Relaxed surfaces of CoTa3Sc2Ba6O18 (R-3m)

Miller indices refer to the conventional cell with roughly a = 5.8 Å, c = 43.1 Å. A slab's termination, or an adsorbate's site, needn't be the most stable one. Unless it was free, the lattice is the bulk crystal's, which may come from another functional.

A (10-14) slab (18 Ba, 3 Co, 54 O, 6 Sc and 9 Ta atoms), relaxed in r2SCAN+rVV10 with the first 33 atoms held:
90
Lattice="5.8171 0 0 0 15.7865 0 0 0 29.1248" pbc="T T F"
O 0 13.245 12.107
Ba 0 0.585 12.533
O 1.59 2.899 12.459
O 4.227 2.899 12.459
Ta 2.909 4.432 12.58
O 2.909 0.416 12.785
O 1.486 5.734 12.875
O 4.331 5.734 12.875
Sc 0 7.191 13.138
O 1.496 8.649 13.407
O 4.321 8.649 13.407
Co 2.909 2.144 13.656
Ta 2.909 10.037 13.656
O 1.496 11.424 13.904
O 4.321 11.424 13.904
Sc 0 12.882 14.173
O 1.486 14.34 14.436
O 4.331 14.34 14.436
O 2.909 3.871 14.526
Ta 2.909 15.641 14.732
Ba 0 3.702 14.778
O 1.59 1.388 14.852
O 4.227 1.388 14.852
Ba 2.909 6.676 15.236
O 0 6.829 15.205
O 2.909 9.69 15.621
Ba 0 9.72 15.66
O 0 12.527 16.25
Ba 2.909 12.497 16.21
Ba 0 15.541 16.634
O 2.909 15.388 16.666
O 1.319 5.043 17.018
O 4.498 5.043 17.018
O 1.301 0.861 7.978
O 4.516 0.861 7.978
Ba 2.909 14.544 8.1
Ta 0 2.353 8.222
O 1.419 3.655 8.328
O 4.398 3.655 8.328
O 0 14.154 8.261
Sc 2.909 5.073 8.638
O 1.398 6.537 8.897
O 4.419 6.537 8.897
Co 0 0.036 9.126
Ta 0 7.852 9.259
O 1.388 9.26 9.386
O 4.429 9.26 9.386
Sc 2.909 10.649 9.695
O 1.481 12.205 9.87
O 4.336 12.205 9.87
O 0 1.857 10.04
Ta 0 13.423 10.081
Ba 2.909 1.652 10.2
O 1.316 15.04 10.295
O 4.501 15.04 10.295
Ba 0 4.625 10.64
O 2.909 4.701 10.628
O 0 7.525 11.096
Ba 2.909 7.581 11.054
Ba 0 10.42 11.634
O 2.909 10.355 11.664
Ba 2.909 13.462 12.027
Ba 2.909 2.632 17.07
Ta 0 6.575 17.145
O 0 2.594 17.356
O 1.421 7.869 17.444
O 4.396 7.869 17.444
Sc 2.909 9.303 17.792
O 1.405 10.787 17.963
O 4.412 10.787 17.963
Co 0 4.288 18.241
Ta 0 12.179 18.226
O 1.415 13.544 18.502
O 4.402 13.544 18.502
Sc 2.909 15.014 18.777
O 1.414 0.698 18.944
O 4.404 0.698 18.944
Ba 2.909 5.774 19.128
O 0 6.072 19.09
Ta 0 2.027 19.364
O 1.357 3.502 19.416
O 4.46 3.502 19.416
Ba 0 8.995 19.635
O 2.909 9.086 19.784
Ba 2.909 11.769 20.114
O 0 11.772 20.17
Ba 0 14.633 20.647
O 2.909 14.819 20.797
Ba 2.909 1.665 21.027
O 0 1.504 21.201

A (10-14) slab (18 Ba, 3 Co, 54 O, 6 Sc and 9 Ta atoms), relaxed in r2SCAN+rVV10:
90
Lattice="5.8171 0 0 0 15.7865 0 0 0 28.9269" pbc="T T F"
Ba 0 2.004 8.004
O 2.909 2.074 7.977
O 0 4.544 8.35
Ba 2.909 4.676 8.511
O 1.616 10.162 8.754
O 4.202 10.162 8.754
Ba 0 7.975 8.924
O 2.909 7.617 9.045
Ta 2.909 11.663 9.035
O 1.494 12.965 9.14
O 4.323 12.965 9.14
O 1.424 0.123 9.547
O 4.394 0.123 9.547
Sc 0 14.339 9.483
Ta 2.909 1.401 9.764
Co 2.909 9.34 9.884
O 1.504 2.845 10.2
O 4.313 2.845 10.2
Sc 0 4.333 10.342
O 1.497 5.776 10.693
O 4.32 5.776 10.693
O 2.909 11.128 10.834
Ta 2.909 7.071 11.005
Ba 0 10.971 11.024
O 1.575 8.604 11.092
O 4.242 8.604 11.092
O 0 14.06 11.445
Ba 2.909 14.036 11.475
O 2.909 1.02 11.823
Ba 0 1.202 11.873
Ba 2.909 3.879 12.425
O 0 3.998 12.524
O 2.909 6.837 12.937
Ba 0 6.873 12.914
O 1.315 12.256 13.261
O 4.503 12.256 13.261
Ba 2.909 9.91 13.386
Ta 0 13.796 13.422
O 0 9.774 13.593
O 1.426 15.077 13.689
O 4.391 15.077 13.689
Sc 2.909 0.785 13.906
O 1.413 2.214 14.185
O 4.404 2.214 14.185
Ta 0 3.606 14.463
Co 0 11.499 14.463
O 1.413 4.998 14.742
O 4.404 4.998 14.742
Sc 2.909 6.428 15.021
O 1.426 7.922 15.238
O 4.391 7.922 15.238
O 0 13.225 15.334
Ta 0 9.202 15.505
Ba 2.909 13.089 15.541
O 1.315 10.743 15.666
O 4.503 10.743 15.666
Ba 0 0.34 16.013
O 2.909 0.375 15.99
O 0 3.214 16.403
Ba 2.909 3.333 16.501
Ba 0 6.01 17.054
O 2.909 6.192 17.104
O 0 8.939 17.482
Ba 2.909 8.963 17.452
O 1.575 14.395 17.835
O 4.242 14.395 17.835
Ta 2.909 0.141 17.922
Ba 0 12.028 17.903
O 2.909 11.871 18.093
O 1.497 1.437 18.233
O 4.32 1.437 18.233
Sc 0 2.88 18.585
O 1.504 4.368 18.727
O 4.313 4.368 18.727
Co 2.909 13.659 19.043
Ta 2.909 5.811 19.163
O 1.424 7.089 19.38
O 4.394 7.089 19.38
Sc 0 8.66 19.444
O 1.494 10.034 19.787
O 4.323 10.034 19.787
Ta 2.909 11.336 19.892
O 2.909 15.381 19.882
Ba 0 15.024 20.003
O 1.616 12.836 20.173
O 4.202 12.836 20.173
Ba 2.909 2.536 20.416
O 0 2.668 20.577
Ba 0 5.209 20.923
O 2.909 5.139 20.95

A (10-17) slab (18 Ba, 3 Co, 54 O, 6 Sc and 9 Ta atoms), relaxed in r2SCAN+rVV10 with the first 33 atoms held:
90
Lattice="5.8171 0 0 -2.9086 18.5005 0 0 0 27.4705" pbc="T T F"
O -1.59 14.157 11.79
O 1.59 14.157 11.79
O -1.486 11.308 12.085
O 1.486 11.308 12.085
Ta 2.909 12.642 12.051
Sc 0 9.83 12.19
O 1.496 8.351 12.288
O 4.321 8.351 12.288
Ta 2.909 6.945 12.389
O 1.496 5.539 12.49
O 4.321 5.539 12.49
Sc 0 4.06 12.589
Ta 2.909 1.248 12.727
O 1.486 2.582 12.693
O 4.331 2.582 12.693
O -1.319 18.233 12.988
O 1.319 18.233 12.988
Ba 2.909 16.008 13.63
Ba 0 13.014 13.92
O 0 15.907 13.917
O 2.909 12.873 13.988
O 0 9.998 14.29
Ba 2.909 9.959 14.259
Co 0 17.796 14.334
Ba 0 7.132 14.41
O 2.909 7.093 14.379
Ba 2.909 4.077 14.749
O 0 4.218 14.681
O 2.909 1.184 14.752
Ba 0 1.083 15.038
O -1.319 17.358 15.68
O 1.319 17.358 15.68
Ta 0 15.843 15.941
O 0 10.947 7.551
O 1.539 8.215 8.103
O 4.278 8.215 8.104
Ta 0 9.267 8.208
Sc 2.909 6.562 8.354
O 1.382 5.185 8.452
O 4.436 5.185 8.452
O 1.404 2.405 8.615
O 4.414 2.405 8.615
Ta 0 3.728 8.653
Sc 2.909 0.866 8.756
O -1.494 17.938 8.803
O 1.494 17.938 8.802
Ta 2.909 16.633 8.998
O -1.618 15.118 9.111
O 1.618 15.119 9.111
Ba 0 13.013 9.455
O 2.909 12.694 10.017
O 0 9.634 10.051
Ba 2.909 9.767 10.175
O 2.909 6.834 10.347
Ba 0 6.716 10.383
Co 2.909 14.577 10.421
O 0 3.884 10.511
Ba 2.909 3.908 10.471
Ba 0 0.909 10.848
O 2.909 1.05 10.755
O 2.909 16.562 10.879
Ba 0 16.352 11.123
O -1.423 14.517 15.984
O 1.404 14.497 15.955
O 1.408 11.543 16.159
O -1.405 11.553 16.181
Sc 2.909 13.061 16.191
Ta -0.001 10.178 16.307
O 1.399 8.737 16.371
O 4.409 8.739 16.392
O 1.416 5.766 16.554
O 4.392 5.77 16.601
Sc 2.894 7.264 16.601
Ta -0.037 4.411 16.678
O 1.35 2.905 16.751
O 4.497 2.926 16.967
Ba 2.946 0.716 17.503
Ba 2.933 16.558 17.69
O 0.118 0.591 17.804
O 0.02 16.076 17.854
Ba 0.047 13.179 18.075
Co 0.347 2.355 18.205
Ba 2.908 10.307 18.236
O 2.841 13.021 18.174
O 0.016 10.286 18.268
Ba 0.038 7.422 18.432
O 0.15 4.454 18.633
O 2.836 7.444 18.575
Ba 2.86 4.384 18.74
O 1.763 2.167 19.263

A (10-11) slab (18 Ba, 3 Co, 54 O, 6 Sc and 9 Ta atoms), relaxed in r2SCAN+rVV10 with the first 38 atoms held:
90
Lattice="5.8171 0 0 -2.9086 14.3845 0 0 0 30.81" pbc="T T F"
Ta 2.909 6.898 12.228
Ba 2.909 3.21 12.661
O 0 3.365 12.68
O -1.496 8.135 12.903
O 1.496 8.135 12.903
Ba 0 13.262 13.171
O 2.909 13.022 13.356
Sc 0 9.433 13.621
O 1.319 1.096 13.834
O 4.498 1.096 13.834
O 2.909 5.947 13.982
Ba 0 5.963 14.029
O -1.486 10.732 14.332
O 1.486 10.732 14.332
Ta 0 2.512 14.434
Co 0 0 14.729
Ta 2.909 11.873 15.025
O 1.422 3.652 15.127
O 4.395 3.652 15.127
Ba 2.909 8.422 15.43
O 0 8.438 15.477
O -1.59 13.288 15.625
O 1.59 13.288 15.625
Sc 2.909 4.952 15.838
O 0 1.363 16.102
Ba 2.909 1.123 16.288
O 1.412 6.249 16.556
O 4.405 6.249 16.556
O 2.909 11.02 16.779
Ba 0 11.175 16.798
Ta 0 7.486 17.231
Ba 0 3.798 17.665
O 2.909 3.953 17.683
O -1.412 8.723 17.907
O 1.412 8.723 17.907
Ba 2.909 13.85 18.174
O 0 13.61 18.36
Sc 2.909 10.021 18.624
O 3.024 7.5 7.587
Ba 2.944 12.898 8.346
O 0.026 12.491 8.421
Sc 2.893 8.903 8.737
Ba 2.881 5.451 8.85
O 1.636 0.509 8.912
O 4.265 0.51 8.942
O 0.122 5.605 9.176
O 1.314 10.046 9.276
O -1.52 10.23 9.319
Ta 2.932 1.827 9.619
Co 0.035 13.772 9.769
Ta -0.014 11.239 9.942
O 4.278 3.126 10.005
O 1.547 3.056 10.103
Ba -0.013 7.748 10.417
O 2.896 7.844 10.462
Sc 0.013 4.412 10.65
O -1.314 12.722 10.641
O 1.352 12.659 10.626
O 2.955 0.826 11.218
Ba 0.025 0.633 11.278
O 4.317 5.675 11.61
O 1.505 5.663 11.652
O -0.015 10.463 11.78
Ba 2.9 10.612 11.78
O 1.584 1.69 18.907
O 4.248 1.696 18.905
Ba 2.908 6.475 18.874
O 0.012 6.603 19.057
Ta 2.913 3.099 19.425
O -1.435 11.246 19.414
O 1.437 11.252 19.4
Co 2.918 0.562 19.783
O 4.273 4.338 20.1
O 1.523 4.28 20.15
Ta 0.004 12.432 20.15
Ba -0.001 9.014 20.304
O 2.891 8.926 20.501
O -1.336 13.831 20.64
O 1.354 13.827 20.632
Ba 0.013 1.702 21.145
Sc 0.014 5.373 21.068
O 2.935 2.022 21.164
O 0.016 11.43 21.743
Ba 2.905 11.623 21.813
O 1.484 6.744 21.939
O 4.41 6.827 21.901
Ta 2.919 7.926 22.081
O -0.174 4.054 22.483
Ba 3.035 4.223 22.575
O 2.915 9.265 23.296

A (2 0 -2 11) slab (30 Ba, 5 Co, 90 O, 10 Sc and 15 Ta atoms), relaxed in r2SCAN+rVV10 with the first 60 atoms held:
150
Lattice="5.8171 0 0 -2.9086 34.0233 0 0 0 26.2654" pbc="T T F"
Co 2.909 18.379 11.388
O 2.909 20.208 12.019
Ta 2.909 4.859 12.131
O 1.59 3.324 12.217
O 4.227 3.324 12.217
O 1.486 6.188 12.249
O 4.331 6.188 12.249
Sc 0 7.668 12.314
Ba 0 20.074 12.292
Ba 2.909 23.082 12.347
O 0 23.23 12.296
O 2.909 26.121 12.324
O 1.496 9.149 12.386
O 4.321 9.149 12.386
Ta 2.909 10.557 12.446
Ba 0 26.156 12.36
O 1.496 11.965 12.507
O 4.321 11.965 12.507
Ba 2.909 28.981 12.533
Ba 0 32.055 12.545
Ba 0 1.04 12.6
Sc 0 13.446 12.578
O 1.486 14.926 12.643
O 4.331 14.926 12.643
O 0 29.017 12.568
O 2.909 31.908 12.597
O 1.59 17.791 12.676
O 4.227 17.791 12.676
Ta 2.909 16.255 12.762
O 2.909 0.906 12.873
Co 2.909 2.735 13.504
O 2.909 4.564 14.135
Ta 0 23.238 14.246
O -1.319 21.703 14.332
O 1.319 21.703 14.332
Ba 0 4.43 14.407
O 0 7.586 14.411
O 2.909 10.477 14.44
O -1.422 24.567 14.365
O 1.422 24.567 14.365
Sc 2.909 26.047 14.43
Ba 2.909 7.438 14.462
Ba 0 10.512 14.475
O -1.412 27.528 14.501
O 1.412 27.528 14.501
Ba 2.909 13.337 14.648
Ta 0 28.936 14.561
O -1.412 30.345 14.622
O 1.412 30.345 14.622
O 0 13.373 14.683
O 2.909 16.264 14.712
Ba 0 16.411 14.66
Ba 2.909 19.419 14.715
Sc 2.909 31.825 14.693
O 1.59 2.146 14.791
O 4.227 2.146 14.791
O -1.422 33.305 14.758
O 1.422 33.305 14.758
Ta 2.909 0.611 14.877
O 0 19.286 14.988
O 1.287 0.661 7.997
O 4.53 0.661 7.997
O 1.423 3.496 8.016
O 4.395 3.496 8.016
O 2.909 20.604 8.032
Ta 0 2.21 8.068
Sc 2.909 4.991 8.144
O 0 23.214 8.12
O 1.396 6.462 8.184
O 4.421 6.462 8.184
Ba 0 20.695 8.186
Ba 2.909 23.508 8.25
O 1.394 9.247 8.308
O 4.424 9.247 8.308
Ba 2.909 16.939 8.266
O 2.909 26.291 8.337
Ta 0 7.834 8.363
Sc 2.909 10.743 8.404
O 1.413 12.276 8.439
O 4.404 12.276 8.439
Ba 0 26.399 8.382
O 0 29.009 8.364
Ba 0 32.572 8.435
O 1.317 15.079 8.541
O 4.5 15.079 8.541
Ba 2.909 29.21 8.493
Ta 0 13.647 8.638
O 2.909 32.181 8.621
Co 2.909 34.011 9.217
O 0 1.894 9.923
Ta 2.909 20.47 9.946
O -1.588 18.911 10.045
O 1.588 18.911 10.045
Ba 2.909 1.786 10.134
O 2.909 4.859 10.148
O -1.482 21.79 10.144
O 1.482 21.79 10.144
Ba 0 4.806 10.196
O 0 7.749 10.223
Ba 2.909 7.807 10.189
Sc 0 23.34 10.172
O -1.504 24.774 10.23
O 1.504 24.774 10.23
Ba 0 10.655 10.327
Ta 2.909 26.214 10.333
O 2.909 10.669 10.417
Ba 2.909 13.609 10.358
O -1.498 27.593 10.386
O 1.498 27.593 10.386
Sc 0 29.134 10.372
O 0 13.575 10.512
O -1.51 30.562 10.492
O 1.51 30.562 10.492
O -1.573 33.429 10.519
O 1.573 33.429 10.519
Ta 2.909 31.915 10.65
Ba 0 16.594 10.658
O 2.909 16.54 10.77
Co 0 21.148 15.663
O 0 22.982 16.248
O 1.278 5.932 16.319
O 4.539 5.932 16.319
O 1.446 8.963 16.388
O 4.371 8.963 16.388
Ba 2.909 22.715 16.428
Ba 0 25.994 16.399
Ta 0 7.709 16.473
Sc 2.909 10.432 16.476
Ta 0 13.32 16.537
O 2.909 26.016 16.461
O 0 28.829 16.535
Ba 2.909 28.866 16.512
O 1.4 11.941 16.573
O 4.417 11.941 16.573
Ba 0 0.967 16.685
Ba 2.909 3.837 16.681
O 1.396 14.719 16.671
O 4.421 14.719 16.671
Sc 2.909 16.15 16.744
O 2.909 31.632 16.711
Ba 0 31.705 16.659
O 2.909 0.632 16.798
O -1.421 17.663 16.84
O 1.421 17.663 16.84
Ta 0 18.955 16.845
O -1.291 20.501 16.885
O 1.291 20.501 16.885
O 0 3.536 17.194
Co 0 5.325 17.442
O 0 7.026 18.219
